Relaxed structures from a DFT study of these cases:
- AsH3 adsorbed on bare Si(100), with buckled dimers (p(2×2))
- the reaction AsH3 → AsH2* + H* on bare Si(100), with buckled dimers (p(2×2))

They can include metastable forms and reference structures, such as a clean host or a free molecule. Learned potentials proposed many of the starting structures, and made any amorphous part.

A slab (AsH19Si56), relaxed in r2SCAN+rVV10 with the first 32 atoms held:
76
Lattice="10.8715 0 0 0 10.8715 0 0 0 25" pbc="T T F"
H 0.814 0.798 6.007
H 6.227 0.815 6
H 1.92 1.904 6.007
H 7.338 1.927 6
H 3.515 3.532 6.007
H 8.969 3.509 6
H 4.622 4.638 6.007
H 10.08 4.62 6
H 6.25 6.233 6.007
H 0.791 6.251 6
H 7.356 7.339 6.007
H 1.903 7.362 6
H 3.533 8.945 6
H 8.951 8.968 6.007
H 4.644 10.056 6
H 10.057 10.074 6.007
Si 0 0 6.928
Si 5.436 0 6.928
Si 2.718 2.718 6.928
Si 8.154 2.718 6.928
Si 0 5.436 6.928
Si 5.436 5.436 6.928
Si 2.718 8.154 6.928
Si 8.154 8.154 6.928
Si 4.077 1.359 8.287
Si 9.513 1.359 8.287
Si 1.359 4.077 8.287
Si 6.795 4.077 8.287
Si 4.077 6.795 8.287
Si 9.513 6.795 8.287
Si 1.359 9.513 8.287
Si 6.795 9.513 8.287
Si 8.141 0.013 9.643
Si 5.483 2.671 9.639
Si 10.828 2.761 9.645
Si 2.708 5.446 9.643
Si 8.167 5.425 9.644
Si 0.044 8.11 9.64
Si 5.392 8.198 9.645
Si 2.729 10.859 9.644
Si 1.341 1.377 10.905
Si 4.102 4.053 10.895
Si 6.778 6.814 10.904
Si 9.533 9.494 10.898
Si 6.814 1.339 11.1
Si 9.488 4.095 11.1
Si 1.378 6.777 11.094
Si 4.059 9.538 11.1
Si 10.866 0 12.228
Si 2.72 2.716 12.217
Si 5.439 5.436 12.217
Si 8.154 8.161 12.227
Si 5.429 0.014 12.512
Si 8.14 2.726 12.511
Si 10.87 5.438 12.499
Si 2.717 8.156 12.5
Si 1.384 3.928 13.712
Si 4.227 6.771 13.713
Si 9.654 1.365 13.761
Si 4.083 1.536 13.772
Si 6.618 4.071 13.772
Si 9.509 6.943 13.754
Si 6.789 9.37 13.761
Si 1.212 9.517 13.755
Si 2.026 0.711 14.473
Si 7.441 6.13 14.47
Si 8.847 10.178 14.506
Si 3.329 4.826 14.704
Si 0.458 2.288 15.178
Si 5.866 7.696 15.182
Si 10.429 8.596 15.21
Si 4.991 3.163 15.286
H 1.404 6.75 16.648
As 2.466 5.685 16.794
H 1.796 4.713 17.717
H 3.438 6.352 17.721

A slab (AsH19Si56), relaxed in r2SCAN+rVV10 with the first 32 atoms held:
76
Lattice="10.8715 0 0 0 10.8715 0 0 0 25" pbc="T T F"
H 0.814 0.798 6.007
H 6.227 0.815 6
H 1.92 1.904 6.007
H 7.338 1.927 6
H 3.515 3.532 6.007
H 8.969 3.509 6
H 4.622 4.638 6.007
H 10.08 4.62 6
H 6.25 6.233 6.007
H 0.791 6.251 6
H 7.356 7.339 6.007
H 1.903 7.362 6
H 3.533 8.945 6
H 8.951 8.968 6.007
H 4.644 10.056 6
H 10.057 10.074 6.007
Si 0 0 6.928
Si 5.436 0 6.928
Si 2.718 2.718 6.928
Si 8.154 2.718 6.928
Si 0 5.436 6.928
Si 5.436 5.436 6.928
Si 2.718 8.154 6.928
Si 8.154 8.154 6.928
Si 4.077 1.359 8.287
Si 9.513 1.359 8.287
Si 1.359 4.077 8.287
Si 6.795 4.077 8.287
Si 4.077 6.795 8.287
Si 9.513 6.795 8.287
Si 1.359 9.513 8.287
Si 6.795 9.513 8.287
Si 8.141 0.011 9.644
Si 5.48 2.675 9.646
Si 10.824 2.766 9.639
Si 2.707 5.449 9.644
Si 8.167 5.423 9.644
Si 0.044 8.11 9.646
Si 5.392 8.198 9.64
Si 2.728 10.862 9.643
Si 1.335 1.384 10.895
Si 4.095 4.06 10.906
Si 6.776 6.814 10.899
Si 9.53 9.495 10.906
Si 6.82 1.341 11.101
Si 9.493 4.097 11.1
Si 1.377 6.77 11.101
Si 4.059 9.531 11.094
Si 10.869 0.002 12.218
Si 2.716 2.721 12.218
Si 5.443 5.436 12.229
Si 8.153 8.147 12.229
Si 8.168 2.711 12.512
Si 0.008 5.422 12.512
Si 2.72 8.152 12.5
Si 5.438 10.87 12.5
Si 4.052 1.508 13.712
Si 1.21 9.538 13.712
Si 9.69 1.366 13.774
Si 1.353 3.9 13.774
Si 6.654 4.072 13.762
Si 4.224 6.79 13.756
Si 9.518 6.936 13.762
Si 6.8 9.366 13.756
Si 3.41 4.724 14.474
Si 7.462 6.128 14.511
Si 8.866 10.18 14.474
Si 2.109 0.609 14.708
Si 4.979 3.148 15.178
Si 5.878 7.712 15.209
Si 10.442 8.611 15.178
Si 0.446 2.273 15.288
H 4.05 9.539 16.609
As 2.99 10.603 16.783
H 3.675 0.69 17.709
H 2.035 9.926 17.719

A slab (AsH19Si56), relaxed in r2SCAN+rVV10 with the first 32 atoms held:
76
Lattice="10.8715 0 0 0 10.8715 0 0 0 25" pbc="T T F"
H 0.814 0.798 6.007
H 6.227 0.815 6
H 1.92 1.904 6.007
H 7.338 1.927 6
H 3.515 3.532 6.007
H 8.969 3.509 6
H 4.622 4.638 6.007
H 10.08 4.62 6
H 6.25 6.233 6.007
H 0.791 6.251 6
H 7.356 7.339 6.007
H 1.903 7.362 6
H 3.533 8.945 6
H 8.951 8.968 6.007
H 4.644 10.056 6
H 10.057 10.074 6.007
Si 0 0 6.928
Si 5.436 0 6.928
Si 2.718 2.718 6.928
Si 8.154 2.718 6.928
Si 0 5.436 6.928
Si 5.436 5.436 6.928
Si 2.718 8.154 6.928
Si 8.154 8.154 6.928
Si 4.077 1.359 8.287
Si 9.513 1.359 8.287
Si 1.359 4.077 8.287
Si 6.795 4.077 8.287
Si 4.077 6.795 8.287
Si 9.513 6.795 8.287
Si 1.359 9.513 8.287
Si 6.795 9.513 8.287
Si 8.151 0.003 9.648
Si 5.485 2.669 9.636
Si 10.837 2.759 9.644
Si 8.158 5.424 9.65
Si 2.697 5.457 9.634
Si 0.043 8.111 9.637
Si 5.395 8.189 9.644
Si 2.731 10.868 9.65
Si 1.332 1.373 10.928
Si 4.092 4.062 10.87
Si 6.781 6.822 10.927
Si 9.542 9.483 10.913
Si 6.818 1.336 11.094
Si 9.496 4.092 11.087
Si 1.373 6.782 11.094
Si 4.062 9.529 11.087
Si 2.736 2.743 12.219
Si 5.411 5.418 12.219
Si 10.862 0.005 12.253
Si 8.149 8.163 12.253
Si 8.194 2.684 12.493
Si 10.845 5.457 12.491
Si 2.697 8.181 12.491
Si 5.47 10.831 12.493
Si 4.045 1.423 13.696
Si 1.318 3.944 13.736
Si 6.731 4.109 13.696
Si 4.21 6.835 13.736
Si 9.622 1.273 13.772
Si 9.533 6.968 13.787
Si 6.881 9.404 13.773
Si 1.186 9.493 13.788
Si 1.973 0.683 14.477
Si 3.284 4.87 14.513
Si 7.472 6.181 14.477
Si 4.949 3.205 14.937
Si 8.688 10.337 14.977
Si 0.419 2.269 15.156
Si 5.885 7.735 15.156
Si 10.409 8.616 15.263
H 8.229 10.797 16.324
H 5.363 1.275 17.013
H 6.873 2.839 17.03
As 5.372 2.775 17.253

A slab (AsH19Si56), relaxed in r2SCAN+rVV10 with the first 32 atoms held:
76
Lattice="10.8715 0 0 0 10.8715 0 0 0 25" pbc="T T F"
H 0.814 0.798 6.007
H 6.227 0.815 6
H 1.92 1.904 6.007
H 7.338 1.927 6
H 3.515 3.532 6.007
H 8.969 3.509 6
H 4.622 4.638 6.007
H 10.08 4.62 6
H 6.25 6.233 6.007
H 0.791 6.251 6
H 7.356 7.339 6.007
H 1.903 7.362 6
H 3.533 8.945 6
H 8.951 8.968 6.007
H 4.644 10.056 6
H 10.057 10.074 6.007
Si 0 0 6.928
Si 5.436 0 6.928
Si 2.718 2.718 6.928
Si 8.154 2.718 6.928
Si 0 5.436 6.928
Si 5.436 5.436 6.928
Si 2.718 8.154 6.928
Si 8.154 8.154 6.928
Si 4.077 1.359 8.287
Si 9.513 1.359 8.287
Si 1.359 4.077 8.287
Si 6.795 4.077 8.287
Si 4.077 6.795 8.287
Si 9.513 6.795 8.287
Si 1.359 9.513 8.287
Si 6.795 9.513 8.287
Si 8.134 0.02 9.635
Si 5.479 2.676 9.637
Si 10.831 2.753 9.644
Si 2.715 5.439 9.648
Si 0.049 8.105 9.637
Si 5.401 8.195 9.644
Si 2.721 10.859 9.65
Si 8.166 5.433 9.65
Si 1.345 1.386 10.928
Si 4.107 4.048 10.913
Si 6.768 6.81 10.928
Si 9.529 9.499 10.873
Si 6.809 1.345 11.092
Si 9.499 4.095 11.085
Si 1.382 6.773 11.094
Si 4.058 9.526 11.086
Si 8.174 8.177 12.22
Si 10.847 10.856 12.223
Si 2.714 2.728 12.253
Si 5.426 5.442 12.254
Si 5.407 0.021 12.486
Si 8.133 2.746 12.488
Si 0.036 5.395 12.493
Si 2.756 8.12 12.496
Si 9.647 1.408 13.739
Si 9.482 6.854 13.698
Si 6.751 9.382 13.732
Si 1.293 9.544 13.703
Si 4.097 1.529 13.785
Si 1.448 3.968 13.774
Si 6.62 4.053 13.784
Si 4.184 6.707 13.775
Si 2.036 0.744 14.479
Si 7.41 6.112 14.474
Si 8.71 10.318 14.507
Si 10.366 8.651 14.934
Si 3.261 4.892 14.979
Si 0.453 2.303 15.16
Si 5.859 7.703 15.151
Si 4.981 3.17 15.264
H 2.805 5.347 16.329
H 0.871 7.164 16.919
As 10.855 8.356 17.244
H 9.642 7.461 17.437

A slab (AsH19Si56), relaxed in r2SCAN+rVV10 with the first 32 atoms held:
76
Lattice="10.8715 0 0 0 10.8715 0 0 0 25" pbc="T T F"
H 0.814 0.798 6.007
H 6.227 0.815 6
H 1.92 1.904 6.007
H 7.338 1.927 6
H 3.515 3.532 6.007
H 8.969 3.509 6
H 4.622 4.638 6.007
H 10.08 4.62 6
H 6.25 6.233 6.007
H 0.791 6.251 6
H 7.356 7.339 6.007
H 1.903 7.362 6
H 3.533 8.945 6
H 8.951 8.968 6.007
H 4.644 10.056 6
H 10.057 10.074 6.007
Si 0 0 6.928
Si 5.436 0 6.928
Si 2.718 2.718 6.928
Si 8.154 2.718 6.928
Si 0 5.436 6.928
Si 5.436 5.436 6.928
Si 2.718 8.154 6.928
Si 8.154 8.154 6.928
Si 4.077 1.359 8.287
Si 9.513 1.359 8.287
Si 1.359 4.077 8.287
Si 6.795 4.077 8.287
Si 4.077 6.795 8.287
Si 9.513 6.795 8.287
Si 1.359 9.513 8.287
Si 6.795 9.513 8.287
Si 8.141 0.013 9.644
Si 5.484 2.671 9.639
Si 10.828 2.762 9.646
Si 2.708 5.446 9.643
Si 8.167 5.425 9.644
Si 0.044 8.11 9.64
Si 5.393 8.198 9.646
Si 2.728 10.859 9.644
Si 1.34 1.376 10.905
Si 4.101 4.052 10.895
Si 6.778 6.813 10.906
Si 9.532 9.493 10.899
Si 6.815 1.34 11.101
Si 9.488 4.095 11.101
Si 1.377 6.777 11.094
Si 4.059 9.538 11.101
Si 10.864 -0.001 12.229
Si 2.719 2.715 12.217
Si 5.439 5.434 12.218
Si 8.154 8.16 12.229
Si 5.429 0.014 12.512
Si 8.14 2.726 12.513
Si 10.87 5.438 12.5
Si 2.716 8.156 12.5
Si 1.385 3.928 13.712
Si 4.227 6.771 13.713
Si 9.655 1.365 13.763
Si 4.083 1.536 13.773
Si 6.618 4.071 13.773
Si 9.509 6.943 13.757
Si 6.79 9.371 13.762
Si 1.211 9.517 13.756
Si 2.025 0.713 14.473
Si 7.442 6.129 14.474
Si 8.846 10.18 14.51
Si 3.329 4.826 14.706
Si 0.459 2.289 15.179
Si 5.866 7.697 15.18
Si 10.429 8.597 15.211
Si 4.991 3.163 15.288
H 1.378 6.746 16.616
As 2.454 5.697 16.784
H 1.791 4.73 17.717
H 3.408 6.39 17.708

A slab (AsH19Si56), relaxed in r2SCAN+rVV10 with the first 32 atoms held:
76
Lattice="10.8715 0 0 0 10.8715 0 0 0 25" pbc="T T F"
H 0.814 0.798 6.007
H 6.227 0.815 6
H 1.92 1.904 6.007
H 7.338 1.927 6
H 3.515 3.532 6.007
H 8.969 3.509 6
H 4.622 4.638 6.007
H 10.08 4.62 6
H 6.25 6.233 6.007
H 0.791 6.251 6
H 7.356 7.339 6.007
H 1.903 7.362 6
H 3.533 8.945 6
H 8.951 8.968 6.007
H 4.644 10.056 6
H 10.057 10.074 6.007
Si 0 0 6.928
Si 5.436 0 6.928
Si 2.718 2.718 6.928
Si 8.154 2.718 6.928
Si 0 5.436 6.928
Si 5.436 5.436 6.928
Si 2.718 8.154 6.928
Si 8.154 8.154 6.928
Si 4.077 1.359 8.287
Si 9.513 1.359 8.287
Si 1.359 4.077 8.287
Si 6.795 4.077 8.287
Si 4.077 6.795 8.287
Si 9.513 6.795 8.287
Si 1.359 9.513 8.287
Si 6.795 9.513 8.287
Si 8.134 0.02 9.636
Si 5.478 2.676 9.637
Si 10.831 2.753 9.644
Si 2.715 5.439 9.649
Si 8.166 5.433 9.649
Si 0.049 8.105 9.637
Si 5.402 8.195 9.644
Si 2.721 10.86 9.649
Si 1.345 1.385 10.928
Si 4.106 4.048 10.914
Si 6.769 6.809 10.928
Si 9.529 9.497 10.874
Si 6.809 1.346 11.093
Si 9.498 4.096 11.084
Si 1.382 6.772 11.095
Si 4.058 9.528 11.084
Si 8.172 8.177 12.223
Si 10.848 10.853 12.223
Si 2.712 2.728 12.254
Si 5.426 5.442 12.254
Si 5.404 0.023 12.487
Si 8.132 2.749 12.487
Si 0.034 5.396 12.494
Si 2.758 8.12 12.494
Si 9.648 1.412 13.732
Si 9.482 6.856 13.703
Si 6.743 9.378 13.731
Si 1.298 9.544 13.704
Si 4.098 1.533 13.787
Si 1.446 3.969 13.773
Si 6.621 4.056 13.787
Si 4.184 6.707 13.773
Si 2.037 0.747 14.477
Si 7.408 6.116 14.477
Si 8.703 10.322 14.489
Si 10.357 8.669 14.922
Si 3.255 4.899 14.979
Si 0.45 2.301 15.16
Si 5.853 7.703 15.157
Si 4.976 3.178 15.264
H 2.795 5.359 16.325
As 10.821 8.201 17.206
H 9.34 8.115 17.54
H 10.868 9.681 17.552

A slab (AsH19Si56), relaxed in r2SCAN+rVV10 with the first 32 atoms held:
76
Lattice="10.8715 0 0 0 10.8715 0 0 0 25" pbc="T T F"
H 0.814 0.798 6.007
H 6.227 0.815 6
H 1.92 1.904 6.007
H 7.338 1.927 6
H 3.515 3.532 6.007
H 8.969 3.509 6
H 4.622 4.638 6.007
H 10.08 4.62 6
H 6.25 6.233 6.007
H 0.791 6.251 6
H 7.356 7.339 6.007
H 1.903 7.362 6
H 3.533 8.945 6
H 8.951 8.968 6.007
H 4.644 10.056 6
H 10.057 10.074 6.007
Si 0 0 6.928
Si 5.436 0 6.928
Si 2.718 2.718 6.928
Si 8.154 2.718 6.928
Si 0 5.436 6.928
Si 5.436 5.436 6.928
Si 2.718 8.154 6.928
Si 8.154 8.154 6.928
Si 4.077 1.359 8.287
Si 9.513 1.359 8.287
Si 1.359 4.077 8.287
Si 6.795 4.077 8.287
Si 4.077 6.795 8.287
Si 9.513 6.795 8.287
Si 1.359 9.513 8.287
Si 6.795 9.513 8.287
Si 8.142 0.01 9.643
Si 5.465 2.683 9.644
Si 10.842 2.755 9.642
Si 8.166 5.425 9.643
Si 2.7 5.453 9.643
Si 0.041 8.117 9.641
Si 5.397 8.19 9.644
Si 2.734 10.857 9.646
Si 1.35 1.376 10.914
Si 4.074 4.06 10.912
Si 6.776 6.806 10.914
Si 9.532 9.498 10.909
Si 6.802 1.34 11.082
Si 9.509 4.097 11.083
Si 1.379 6.79 11.095
Si 4.063 9.52 11.097
Si 2.718 2.712 12.248
Si 5.407 5.446 12.226
Si 8.155 8.152 12.237
Si 0.027 10.852 12.227
Si 8.155 2.721 12.464
Si 10.865 5.452 12.494
Si 2.716 8.157 12.516
Si 5.443 10.866 12.496
Si 9.608 1.324 13.718
Si 4.003 1.425 13.729
Si 1.422 4.021 13.737
Si 6.702 4.123 13.711
Si 4.206 6.77 13.752
Si 9.528 6.955 13.772
Si 6.8 9.369 13.764
Si 1.239 9.557 13.752
Si 7.458 6.183 14.492
Si 8.873 10.132 14.497
Si 2.238 0.455 14.947
Si 0.562 2.176 14.899
Si 4.907 3.232 14.949
Si 3.243 4.948 14.865
Si 5.861 7.716 15.182
Si 10.474 8.6 15.197
H 5.315 2.876 16.338
H 3.784 9.695 16.684
As 2.917 10.848 17.178
H 1.727 9.923 17.392
